Relaxed structures from a DFT study of an O vacancy in amorphous InGaZnO4 (cooled at 270 K/ps)

They can include metastable forms and reference structures, such as a clean host or a free molecule. Learned potentials proposed many of the starting structures, and made any amorphous part.

A periodic cell (Ga24In24O95Zn24, charge +2), relaxed in HSE06:
167
Lattice="12.9055 0 0 0 12.9055 0 0 0 12.9055" pbc="T T T"
Zn 11.042 11.122 0.007
O 6.102 9.682 0.212
Ga 3.973 2.805 0.384
In 10.204 7.703 0.376
O 0.418 0.975 0.538
O 2.951 9.92 0.64
Zn 1.397 11.265 0.848
In 3.66 6.306 0.851
In 0.389 6.942 0.882
O 12.587 10.536 0.941
O 5.505 12.486 0.93
O 10.705 5.697 0.971
O 7.888 4.088 1.085
O 9.291 11.39 1.108
O 1.081 4.981 1.182
O 8.497 8.654 1.365
In 9.511 0.536 1.51
O 10.492 2.469 1.532
O 5.421 2.78 1.611
Zn 9.653 4.313 1.713
O 2.922 2.327 1.986
O 11.682 7.91 1.956
Ga 1.354 1.262 2.092
O 4.628 7.852 2.106
In 6.532 8.739 2.111
Ga 3.154 9.032 2.245
O 1.861 7.707 2.272
O 1.906 12.448 2.323
Ga 6.727 3.808 2.386
O 3.68 5.281 2.649
Zn 12.249 9.678 2.618
Zn 6.416 12.052 2.619
Zn 9.087 10.14 2.694
O 7.97 0.312 2.89
In 1.91 4.202 2.933
O 11.117 0.337 3.033
O 0.553 2.552 3.114
Zn 10.69 6.719 3.187
In 4.642 1.875 3.279
O 7.17 10.348 3.335
In 11.453 2.398 3.498
O 6.439 5.261 3.489
O 9.333 5.264 3.482
O 3.674 10.07 3.628
O 4.911 12.806 3.827
O 6.808 2.663 3.939
In 4.691 6.568 3.928
O 10.694 10.303 3.859
O 0.672 9.442 4.038
In 2.927 11.928 3.998
Ga 7.936 6.377 4.149
O 6.54 7.727 4.078
In 1.288 7.441 4.249
O 9.217 7.809 4.222
Ga 7.987 1.269 4.426
Ga 11.048 12.049 4.392
O 9.555 2.263 4.575
O 1.545 5.383 4.642
O 12.107 7.157 4.671
O 4.198 3.138 4.818
O 11.517 4.227 4.774
O 2.37 0.764 4.999
O 3.262 7.806 5.091
O 12.741 11.993 5.239
In 6.058 4.034 5.446
In 9.524 4.152 5.441
In 7.051 9.277 5.417
In 10.512 8.692 5.571
Ga 0.495 10.303 5.619
Zn 5.588 12.234 5.61
Ga 3.622 9.547 5.663
O 9.995 12.74 5.727
O 7.865 5.365 5.8
Ga 11.945 5.719 5.772
Ga 0.856 0.429 5.943
O 7.197 0.418 5.877
O 12.572 1.836 5.891
O 4.772 5.646 5.871
O 5.299 10.355 5.866
O 2.274 10.827 5.886
Zn 3.447 1.988 6.131
Zn 2.805 5.091 6.084
O 8.82 9.889 6.319
Zn 10.605 1.507 6.361
O 10.452 6.563 6.719
O 12.125 9.513 6.687
Ga 0.41 3.237 6.808
O 4.622 0.52 7.035
O 2.307 3.319 7.032
O 6.487 2.966 7.131
O 0.087 5.009 7.086
O 6.686 7.915 7.087
O 10.162 3.125 7.171
In 8.912 11.781 7.199
In 4.764 7.103 7.416
Zn 8.425 6.235 7.464
Ga 6.447 1.172 7.607
O 1.521 0.358 7.701
O 3.501 8.857 7.666
O 2.974 6.114 7.849
Ga 3.315 12.845 8.185
O 7.384 12.585 8.331
Zn 11.196 6.899 8.473
Zn 11.549 10.15 8.499
O 10.493 11.743 8.482
O 0.038 2.878 8.605
Zn 1.996 7.704 8.569
Zn 3.021 4.454 8.824
O 8.356 4.665 8.777
O 0.296 6.901 8.931
O 6.17 10.229 8.923
Zn 6.643 3.682 9.021
Ga 6.957 8.448 8.964
Ga 1.292 1.681 9.098
Ga 0.16 4.999 9.051
O 8.377 7.255 9.11
Ga 4.389 9.677 9.136
O 3.294 11.284 9.086
In 10.079 3.367 9.211
O 3.138 1.393 9.411
O 6.192 1.73 9.416
O 5.268 7.756 9.438
O 11.062 8.537 9.434
O 11.289 5.124 9.562
O 4.621 3.986 9.71
O 10.069 1.393 9.798
Ga 6.812 11.716 9.87
O 12.521 11.013 10.04
O 1.589 4.553 10.098
In 11.446 12.787 10.068
Ga 4.617 2.178 10.233
O 1.613 8.959 10.236
In 1.589 11.06 10.264
O 0.557 0.671 10.437
Ga 8.374 5.545 10.465
Zn 12.711 8.088 10.508
Zn 9.473 8.362 10.502
O 7.404 8.869 10.915
O 6.874 4.604 11.023
O 8.229 11.697 11.035
O 4.271 9.552 11.074
O 5.566 12.301 11.135
Zn 9.034 0.573 11.22
O 9.432 3.95 11.196
Zn 5.072 5.183 11.297
O 9.399 6.65 11.534
Ga 5.746 8.412 11.602
In 11.072 5.165 11.826
Zn 2.7 8.582 11.825
Ga 1.534 0.804 12.006
O 5.098 2.009 12.001
O 12.399 3.572 11.989
O 2.325 12.01 12.029
O 2.491 2.324 12.1
In 1.497 4.216 12.149
O 12.13 7.091 12.054
O 10.103 9.474 12.11
O 10.809 0.157 12.229
Zn 7.846 3.323 12.242
O 5.115 6.871 12.278
Ga 6.213 0.603 12.461
O 2.12 6.973 12.537
In 8.168 10.215 12.54
O 7.906 1.324 12.624
O 3.7 4.519 12.63
In 4.465 11.127 12.584
Zn 11.726 1.999 12.879

A periodic cell (Ga24In24O95Zn24), relaxed in r2SCAN:
167
Lattice="12.9055 0 0 0 12.9055 0 0 0 12.9055" pbc="T T T"
Zn 11.902 1.899 0.059
O 6.19 9.649 0.061
Zn 11.032 11.169 0.06
O 0.7 0.898 0.289
In 10.2 7.679 0.331
Ga 4.059 2.857 0.406
O 2.991 9.931 0.54
Zn 1.397 11.475 0.656
In 3.689 6.362 0.843
In 0.472 7.02 0.768
O 12.658 10.549 0.826
O 10.721 5.652 0.977
O 5.498 12.443 0.956
O 9.224 11.323 1.092
O 8.027 4.071 1.155
O 1.114 5.039 1.177
O 8.568 8.51 1.437
In 9.594 0.532 1.629
O 5.512 2.839 1.629
O 10.64 2.498 1.686
Ga 1.467 1.268 1.909
Zn 9.767 4.219 1.851
O 11.737 7.924 1.86
O 3.027 2.342 1.978
In 6.549 8.7 1.97
O 4.629 7.874 2.068
Ga 3.191 9.102 2.146
O 1.925 7.747 2.17
O 1.911 12.44 2.283
Ga 6.833 3.813 2.438
Zn 12.262 9.725 2.51
Zn 6.446 12.067 2.64
O 3.604 5.368 2.72
Zn 9.081 10.092 2.652
In 1.923 4.167 2.936
Zn 11.053 6.346 2.898
O 8.012 0.319 2.967
O 0.622 2.508 2.978
O 11.177 0.276 3.107
O 7.147 10.332 3.176
In 4.735 1.888 3.299
O 6.475 5.275 3.501
O 9.405 5.503 3.509
O 3.653 10.073 3.589
In 11.562 2.318 3.657
O 10.689 10.225 3.81
O 4.905 12.8 3.828
O 0.66 9.449 3.931
O 6.847 2.645 3.965
In 4.739 6.594 3.957
O 6.513 7.767 4.004
In 2.91 11.949 3.974
In 1.397 7.484 4.143
Ga 7.951 6.465 4.201
O 12.247 6.996 4.417
Ga 10.948 11.976 4.44
Ga 8.114 1.274 4.528
O 11.597 4.272 4.531
O 9.601 2.382 4.687
O 4.168 3.147 4.829
O 1.466 5.378 4.757
O 8.886 8.051 4.8
O 2.351 0.734 5.037
O 3.251 7.794 5.117
O 12.665 11.951 5.247
In 7.117 9.382 5.317
In 6.093 4.035 5.442
In 10.796 8.256 5.382
Ga 0.483 10.278 5.537
In 9.736 4.33 5.609
Ga 12.456 5.508 5.571
Ga 3.616 9.55 5.569
O 9.716 12.735 5.586
Zn 5.457 12.263 5.672
O 12.648 1.954 5.831
O 7.881 5.356 5.798
Ga 0.779 0.415 5.92
O 7.029 0.513 5.863
O 4.792 5.652 5.896
O 5.204 10.383 5.867
O 2.234 10.764 5.861
Zn 3.478 1.942 6.149
Zn 2.865 5.04 6.158
O 10.779 6.266 6.487
O 12.184 9.293 6.523
Zn 10.586 1.379 6.57
In 8.364 11.467 6.65
O 6.603 7.955 6.998
Ga 0.556 3.047 7.114
O 4.557 0.545 7.179
O 6.372 2.997 7.171
O 2.425 3.274 7.163
O 0.213 4.849 7.16
O 10.043 3.087 7.292
Zn 7.957 6.386 7.423
Ga 6.446 1.2 7.64
In 4.824 7.027 7.585
O 1.448 0.456 7.676
O 11.565 0.199 7.786
O 3.6 8.818 7.822
O 3.035 6.042 7.929
O 9.661 10.652 8.089
Zn 11.426 9.757 8.259
O 7.557 12.677 8.264
Ga 3.172 0.134 8.384
Zn 10.681 6.759 8.366
O 8.735 7.747 8.549
Zn 2.112 7.795 8.516
O 12.683 2.68 8.755
O 8.008 5.027 8.832
O 0.433 7.116 8.779
Ga 7.099 8.617 8.809
Ga 12.881 0.857 8.854
Zn 2.983 4.312 8.9
O 6.164 10.334 8.877
Zn 6.591 3.719 9.006
Ga 0.206 5.331 9.001
O 3.058 11.334 9.029
Ga 4.325 9.993 9.081
In 10.546 3.152 9.286
In 10.369 12.153 9.283
O 11.113 8.28 9.443
O 6.279 1.747 9.462
O 11.329 5.18 9.53
O 5.718 7.501 9.51
O 12.146 10.989 9.601
O 4.631 3.967 9.789
Ga 7.037 11.788 9.785
O 3.211 1.199 9.866
O 10.205 1.208 9.967
O 1.513 4.68 10.085
In 1.22 11.154 10.218
Ga 4.7 2.143 10.307
O 0.604 0.282 10.442
Zn 12.731 8.053 10.449
Zn 9.474 8.353 10.414
O 1.475 9.117 10.371
Ga 8.361 5.295 10.608
O 7.54 8.948 10.772
O 8.618 11.742 10.816
O 4.341 9.502 10.925
O 9.509 3.813 11.112
O 5.89 12.207 11.187
O 6.886 4.407 11.251
Zn 5.131 5.186 11.328
Ga 5.829 8.313 11.34
Zn 9.293 0.665 11.515
O 9.352 6.589 11.454
Ga 1.901 0.872 11.613
In 11.106 5.117 11.808
Zn 2.702 8.697 11.792
O 2.505 12.005 11.937
O 12.409 3.514 12.014
O 12.138 7.019 11.991
O 5.174 1.957 12.081
O 2.585 2.462 12.12
In 1.503 4.251 12.123
O 10.139 9.459 12.079
O 5.234 6.879 12.283
Zn 7.868 3.188 12.372
O 2.192 7.003 12.427
In 8.208 10.257 12.428
In 4.52 11.097 12.479
Ga 6.277 0.565 12.55
O 3.774 4.578 12.682
O 10.767 0.268 12.761
O 7.962 1.265 12.773

A periodic cell (Ga24In24O95Zn24), relaxed in HSE06:
167
Lattice="12.9055 0 0 0 12.9055 0 0 0 12.9055" pbc="T T T"
Zn 11.892 1.911 0.073
O 6.212 9.649 0.064
Zn 11.026 11.166 0.082
O 0.698 0.924 0.29
In 10.193 7.67 0.325
Ga 4.057 2.862 0.408
O 3.008 9.953 0.547
Zn 1.397 11.491 0.667
In 3.716 6.362 0.828
In 0.488 7.019 0.752
O 12.656 10.569 0.843
O 5.508 12.432 0.939
O 10.697 5.656 0.961
O 9.212 11.324 1.079
O 8.019 4.046 1.169
O 1.11 5.04 1.152
O 8.577 8.487 1.454
In 9.603 0.53 1.645
O 5.494 2.844 1.646
O 10.631 2.502 1.71
O 11.749 7.913 1.833
Ga 1.457 1.298 1.909
Zn 9.755 4.23 1.856
O 3.019 2.363 1.987
In 6.564 8.7 1.965
O 4.642 7.881 2.063
Ga 3.194 9.088 2.129
O 1.91 7.761 2.171
O 1.896 12.475 2.287
Ga 6.823 3.81 2.446
Zn 12.259 9.711 2.513
Zn 9.075 10.095 2.642
Zn 6.451 12.072 2.63
O 3.592 5.395 2.709
In 1.915 4.191 2.908
Zn 11.035 6.377 2.882
O 8.017 0.332 2.963
O 0.609 2.541 2.968
O 11.167 0.293 3.131
O 7.142 10.328 3.168
In 4.723 1.904 3.308
O 6.475 5.27 3.509
O 9.412 5.514 3.505
O 3.626 10.108 3.545
In 11.557 2.325 3.663
O 10.686 10.242 3.79
O 4.891 12.819 3.822
In 4.754 6.593 3.946
O 0.643 9.419 3.945
O 6.841 2.651 3.97
O 6.531 7.761 3.994
In 2.901 11.98 3.955
In 1.391 7.47 4.13
Ga 7.964 6.462 4.208
O 12.241 6.982 4.419
Ga 10.947 11.973 4.447
Ga 8.101 1.281 4.527
O 11.575 4.246 4.577
O 9.595 2.37 4.717
O 1.461 5.378 4.739
O 4.181 3.142 4.844
O 8.898 8.04 4.831
O 2.339 0.729 5.043
O 3.255 7.807 5.069
In 7.123 9.374 5.32
O 12.664 11.946 5.255
In 6.092 4.041 5.445
In 10.8 8.22 5.412
Ga 3.615 9.571 5.454
Ga 0.476 10.271 5.531
In 9.733 4.31 5.641
Ga 12.447 5.5 5.572
O 9.721 12.714 5.601
Zn 5.459 12.254 5.664
O 12.662 1.952 5.835
O 7.897 5.344 5.795
O 5.199 10.366 5.825
O 2.233 10.755 5.824
Ga 0.773 0.408 5.933
O 7.028 0.507 5.856
O 4.798 5.665 5.881
Zn 2.873 5.031 6.144
Zn 3.466 1.935 6.151
O 10.787 6.261 6.503
O 12.169 9.295 6.516
Zn 10.58 1.378 6.567
In 8.364 11.46 6.652
O 6.596 7.946 6.999
Ga 0.557 3.056 7.106
O 4.553 0.54 7.179
O 6.379 2.99 7.154
O 2.42 3.274 7.158
O 0.224 4.857 7.158
O 10.041 3.082 7.319
Zn 7.951 6.395 7.419
Ga 6.436 1.194 7.631
In 4.817 7.043 7.578
O 1.466 0.451 7.678
O 11.587 0.229 7.791
O 3.053 6.026 7.912
O 3.594 8.792 7.88
O 9.669 10.689 8.089
Zn 11.421 9.769 8.261
O 7.522 12.659 8.252
Ga 3.184 0.127 8.396
Zn 10.69 6.746 8.389
Zn 2.118 7.756 8.521
O 8.733 7.762 8.541
Ga 0.006 0.869 8.85
O 12.697 2.688 8.753
O 7.986 5.043 8.832
O 0.444 7.099 8.813
Ga 7.091 8.606 8.813
Zn 2.989 4.309 8.9
O 6.156 10.317 8.888
Zn 6.59 3.715 8.988
Ga 0.212 5.315 9.008
O 3.06 11.33 9.04
Ga 4.319 9.981 9.1
In 10.564 3.133 9.298
In 10.396 12.173 9.264
O 6.277 1.751 9.448
O 11.116 8.287 9.436
O 11.339 5.163 9.53
O 5.716 7.494 9.508
O 12.159 11.017 9.582
O 4.637 3.96 9.79
Ga 7.032 11.774 9.78
O 3.227 1.196 9.869
O 10.201 1.198 9.974
O 1.52 4.673 10.092
In 1.222 11.167 10.215
Ga 4.711 2.142 10.309
O 0.623 0.289 10.436
Zn 9.472 8.348 10.408
O 1.443 9.152 10.424
Zn 12.724 8.059 10.458
Ga 8.368 5.284 10.599
O 7.535 8.94 10.774
O 8.606 11.726 10.812
O 4.35 9.5 10.942
O 9.522 3.815 11.097
O 5.883 12.206 11.178
O 6.903 4.407 11.256
Zn 5.147 5.174 11.334
Ga 5.831 8.305 11.336
O 9.359 6.58 11.44
Zn 9.289 0.626 11.521
Ga 1.905 0.869 11.622
In 11.103 5.122 11.806
Zn 2.692 8.732 11.81
O 2.502 12.008 11.944
O 12.4 3.526 12.02
O 12.146 7.002 11.995
O 5.167 1.955 12.085
O 2.583 2.458 12.13
In 1.493 4.227 12.118
O 10.127 9.444 12.09
O 5.257 6.873 12.288
Zn 7.873 3.186 12.377
In 8.209 10.253 12.416
Ga 6.273 0.562 12.536
O 2.219 7.031 12.453
In 4.535 11.094 12.479
O 7.95 1.262 12.75
O 3.776 4.577 12.683
O 10.755 0.276 12.784

A periodic cell (Ga24In24O95Zn24), relaxed in r2SCAN:
167
Lattice="12.9055 0 0 0 12.9055 0 0 0 12.9055" pbc="T T T"
Zn 11.91 1.862 0.027
O 6.165 9.66 0.069
O 0.705 0.858 0.296
In 10.203 7.683 0.332
Ga 4.096 2.859 0.428
O 2.968 9.93 0.534
Zn 1.364 11.483 0.656
In 3.678 6.374 0.845
In 0.471 7.021 0.781
O 12.628 10.549 0.81
O 10.726 5.637 1.002
O 5.468 12.452 0.961
O 9.221 11.318 1.066
O 7.99 4.141 1.162
O 1.143 5.052 1.189
O 8.564 8.522 1.429
In 9.588 0.515 1.589
O 10.628 2.478 1.637
O 5.544 2.85 1.648
Zn 9.751 4.194 1.812
Ga 1.5 1.261 1.902
O 11.728 7.92 1.861
O 3.058 2.338 1.999
In 6.547 8.711 1.975
O 4.629 7.881 2.07
Ga 3.194 9.114 2.144
O 1.93 7.752 2.171
O 1.936 12.431 2.277
Ga 6.839 3.846 2.48
Zn 12.239 9.73 2.498
Zn 9.073 10.107 2.641
Zn 6.447 12.067 2.634
O 3.635 5.364 2.713
O 0.638 2.508 2.947
In 1.949 4.166 2.935
Zn 11.062 6.305 2.902
O 8.019 0.315 2.957
O 11.183 0.259 3.069
O 7.146 10.339 3.182
In 4.774 1.879 3.307
O 9.376 5.517 3.537
In 11.575 2.31 3.596
O 6.479 5.284 3.569
O 3.64 10.052 3.61
O 10.675 10.233 3.816
O 4.92 12.792 3.837
O 0.635 9.468 3.929
O 6.876 2.663 3.986
In 4.735 6.609 3.965
O 6.506 7.786 4.011
In 2.929 11.933 3.974
In 1.395 7.51 4.139
Ga 7.939 6.497 4.26
O 11.617 4.301 4.431
O 12.247 7.017 4.403
Ga 10.941 11.99 4.426
Ga 8.14 1.276 4.515
O 9.623 2.397 4.595
O 1.476 5.391 4.718
O 4.209 3.133 4.831
O 8.875 8.074 4.845
O 2.356 0.717 5.032
O 3.236 7.795 5.139
In 7.086 9.394 5.346
O 12.632 11.95 5.29
In 10.797 8.268 5.384
In 6.102 4.047 5.479
In 9.738 4.338 5.5
Ga 12.464 5.509 5.523
Ga 0.462 10.276 5.545
Ga 3.586 9.546 5.647
O 9.729 12.778 5.582
Zn 5.471 12.276 5.687
O 12.661 1.94 5.769
Ga 0.792 0.395 5.928
O 7.04 0.543 5.862
O 7.901 5.385 5.869
O 4.776 5.653 5.898
O 5.17 10.406 5.889
O 2.206 10.777 5.872
Zn 3.492 1.929 6.13
Zn 2.85 5.075 6.144
O 10.808 6.273 6.478
Zn 10.642 1.396 6.551
O 12.195 9.273 6.557
In 8.36 11.495 6.636
Ga 0.605 3.065 6.979
O 6.554 7.988 6.987
O 2.466 3.296 7.11
O 0.243 4.856 7.091
O 4.569 0.567 7.193
O 6.434 3.031 7.216
O 10.079 3.117 7.182
Zn 8.182 6.333 7.506
In 4.795 7.048 7.564
O 1.474 0.533 7.673
Ga 6.453 1.218 7.652
O 3.51 8.806 7.817
O 11.626 0.323 7.851
O 3.018 6.045 7.933
O 9.7 10.756 8.063
Zn 11.17 6.735 8.318
Zn 11.399 9.81 8.28
O 7.506 12.657 8.254
Ga 3.18 0.153 8.393
Zn 2.009 7.681 8.558
O 8.652 7.778 8.599
O 12.804 2.855 8.689
Ga 7.022 8.612 8.793
Ga 0.039 1.039 8.873
Zn 3.018 4.301 8.867
O 8.29 4.846 8.913
O 0.351 6.839 8.863
O 6.098 10.33 8.886
O 3.011 11.346 9.01
Zn 6.64 3.724 9.065
Ga 0.189 4.949 9.055
Ga 4.256 9.982 9.069
In 10.122 3.307 9.214
In 10.379 12.258 9.277
O 11.137 8.287 9.411
O 6.306 1.749 9.484
O 5.669 7.471 9.513
O 11.304 5.079 9.578
O 12.091 11.021 9.663
O 4.66 3.97 9.773
Ga 7.004 11.774 9.784
O 3.235 1.202 9.887
O 9.999 1.324 9.874
O 1.613 4.612 10.136
In 1.177 11.159 10.189
Ga 4.723 2.151 10.319
O 1.445 9.075 10.278
O 0.601 0.339 10.43
Zn 9.469 8.319 10.36
Zn 12.728 7.966 10.462
Ga 8.377 5.316 10.718
O 7.496 8.955 10.778
O 8.588 11.758 10.807
O 4.299 9.501 10.918
O 6.857 4.437 11.221
O 5.856 12.213 11.188
O 9.472 3.819 11.273
Zn 5.09 5.218 11.301
Ga 5.798 8.323 11.34
Zn 9.242 0.703 11.482
O 9.364 6.622 11.487
Ga 1.91 0.855 11.62
In 11.138 5.067 11.844
Zn 2.659 8.709 11.759
O 2.464 11.967 11.902
O 12.123 6.991 12.016
O 10.129 9.445 12.042
O 5.234 2.002 12.088
O 12.467 3.493 12.05
O 2.621 2.414 12.177
In 1.552 4.221 12.165
O 5.215 6.886 12.284
Zn 7.788 3.195 12.417
O 2.179 7.02 12.426
In 8.198 10.241 12.403
In 4.5 11.089 12.48
Ga 6.27 0.552 12.555
O 10.747 0.262 12.682
O 3.78 4.575 12.693
O 7.948 1.267 12.8
Zn 11.017 11.153 12.895

A periodic cell (Ga24In24O95Zn24), relaxed in HSE06:
167
Lattice="12.9055 0 0 0 12.9055 0 0 0 12.9055" pbc="T T T"
Zn 11.896 1.873 0.031
Zn 11.006 11.147 0.01
O 6.19 9.661 0.081
O 0.698 0.885 0.29
In 10.195 7.676 0.327
Ga 4.093 2.864 0.432
O 2.978 9.956 0.54
Zn 1.356 11.505 0.66
In 3.706 6.373 0.832
In 0.484 7.017 0.765
O 12.623 10.57 0.829
O 5.476 12.439 0.95
O 10.703 5.641 0.99
O 9.211 11.315 1.057
O 7.986 4.12 1.175
O 1.135 5.053 1.169
O 8.579 8.49 1.461
In 9.596 0.509 1.599
O 10.62 2.476 1.659
O 5.529 2.859 1.662
Zn 9.745 4.199 1.814
O 11.742 7.91 1.835
Ga 1.487 1.299 1.889
O 3.051 2.36 2.008
In 6.566 8.713 1.975
O 4.643 7.89 2.068
Ga 3.196 9.096 2.117
O 1.917 7.765 2.17
O 1.912 12.473 2.272
Ga 6.834 3.845 2.487
Zn 12.242 9.716 2.503
Zn 9.072 10.105 2.637
Zn 6.454 12.069 2.627
O 3.626 5.39 2.703
O 0.626 2.542 2.934
In 1.94 4.191 2.909
Zn 11.043 6.336 2.886
O 8.023 0.329 2.951
O 11.173 0.272 3.09
O 7.146 10.336 3.178
In 4.769 1.901 3.315
O 9.386 5.517 3.547
O 3.628 10.114 3.535
In 11.573 2.313 3.598
O 6.486 5.282 3.576
O 10.679 10.245 3.804
O 4.91 12.819 3.833
O 0.63 9.437 3.942
In 2.918 11.992 3.941
O 6.877 2.673 3.992
In 4.756 6.603 3.952
O 6.527 7.78 4.006
In 1.391 7.49 4.123
Ga 7.954 6.495 4.27
O 12.243 7.005 4.399
Ga 10.945 11.986 4.434
Ga 8.13 1.282 4.512
O 11.606 4.274 4.473
O 9.624 2.383 4.626
O 1.478 5.391 4.701
O 4.23 3.131 4.849
O 8.893 8.061 4.876
O 2.344 0.729 5.035
O 3.25 7.819 5.073
O 12.641 11.947 5.295
In 10.81 8.245 5.409
In 7.103 9.378 5.36
Ga 3.605 9.587 5.433
In 6.106 4.055 5.485
In 9.737 4.325 5.513
Ga 12.453 5.506 5.526
Ga 0.472 10.273 5.538
O 9.738 12.759 5.597
Zn 5.48 12.265 5.678
O 12.676 1.943 5.768
O 5.177 10.384 5.839
O 2.227 10.773 5.811
Ga 0.788 0.395 5.938
O 7.045 0.538 5.856
O 7.916 5.377 5.87
O 4.787 5.671 5.881
Zn 3.493 1.92 6.133
Zn 2.871 5.055 6.123
Zn 10.639 1.409 6.539
O 10.829 6.281 6.49
O 12.19 9.286 6.549
In 8.362 11.491 6.639
Ga 0.614 3.082 6.956
O 6.54 7.977 6.995
O 2.469 3.291 7.095
O 0.253 4.869 7.087
O 4.568 0.555 7.192
O 6.431 3.023 7.205
O 10.077 3.126 7.201
Zn 8.17 6.339 7.514
Ga 6.441 1.21 7.645
In 4.777 7.066 7.565
O 1.495 0.515 7.671
O 11.648 0.374 7.852
O 3.036 6.006 7.908
O 3.48 8.741 7.943
O 9.71 10.801 8.063
O 7.457 12.628 8.241
Zn 11.205 6.715 8.336
Zn 11.392 9.824 8.283
Ga 3.193 0.137 8.405
Zn 2.009 7.614 8.569
O 8.641 7.797 8.591
O 12.862 2.867 8.677
Ga 7.004 8.598 8.802
Ga 0.082 1.058 8.862
Zn 3.022 4.285 8.866
O 8.278 4.847 8.921
O 0.357 6.81 8.908
O 6.073 10.304 8.905
O 3.005 11.339 9.03
Zn 6.631 3.717 9.055
Ga 0.193 4.913 9.067
Ga 4.232 9.959 9.106
In 10.089 3.306 9.222
In 10.41 12.294 9.246
O 11.139 8.29 9.398
O 6.304 1.749 9.473
O 5.679 7.439 9.522
O 11.307 5.047 9.578
O 12.096 11.06 9.639
O 4.663 3.957 9.776
Ga 6.984 11.755 9.781
O 3.247 1.2 9.885
O 9.964 1.321 9.868
O 1.624 4.607 10.149
In 1.168 11.177 10.196
Ga 4.733 2.144 10.322
Zn 9.465 8.31 10.35
O 0.615 0.354 10.423
O 1.392 9.124 10.366
Zn 12.712 7.981 10.475
Ga 8.373 5.311 10.723
O 7.488 8.944 10.784
O 8.558 11.74 10.809
O 4.307 9.49 10.951
O 6.864 4.432 11.23
O 5.837 12.212 11.182
O 9.476 3.824 11.27
Zn 5.1 5.207 11.306
Ga 5.8 8.306 11.339
Zn 9.227 0.659 11.481
O 9.365 6.617 11.479
Ga 1.913 0.855 11.626
In 11.135 5.072 11.841
Zn 2.638 8.745 11.788
O 2.456 11.975 11.909
O 12.125 6.975 12.021
O 5.22 1.994 12.095
O 12.459 3.51 12.058
O 10.114 9.432 12.054
O 2.616 2.411 12.191
In 1.546 4.202 12.163
O 5.242 6.874 12.299
Zn 7.792 3.19 12.423
In 8.197 10.24 12.389
Ga 6.262 0.546 12.544
O 2.205 7.042 12.453
In 4.516 11.081 12.485
O 10.73 0.269 12.696
O 3.777 4.573 12.694
O 7.932 1.261 12.781
